Relaxed surfaces of CuCrP2Se6 (C2)

Miller indices refer to the conventional cell with roughly a = 6.3 Å, b = 10.8 Å, c = 7.2 Å, beta = 106.3°. A slab's termination, or an adsorbate's site, needn't be the most stable one. Unless it was free, the lattice is the bulk crystal's, which may come from another functional.

A (001) slab (2 Cr, 2 Cu, 4 P and 12 Se atoms, net moment 6 μB), relaxed in r2SCAN+rVV10 with the first 8 atoms held:
20
Lattice="6.2064 0 0 -3.105 5.3739 0 0 0 24.1974" pbc="T T F"
P 3.142 1.767 9.875
Se -0.927 1.839 10.404
Se 2.015 3.581 10.411
Se -0.973 5.256 10.398
Se 0 0.09 13.787
Se 3.262 1.839 13.8
Se 0.037 3.509 13.793
P 2.134 0.022 14.322
Se 1.01 1.839 7.139
Se -1.937 3.584 7.149
Se 1.041 5.26 7.141
P 3.142 1.772 7.677
Cu 6.19 0.009 8.779
Cr 0.042 3.557 8.772
Cr -0.966 1.81 15.425
Cu 2.077 3.636 15.419
P 2.13 0.019 16.52
Se -1.98 3.51 17.048
Se 4.266 0.093 17.057
Se 1.006 1.832 17.058
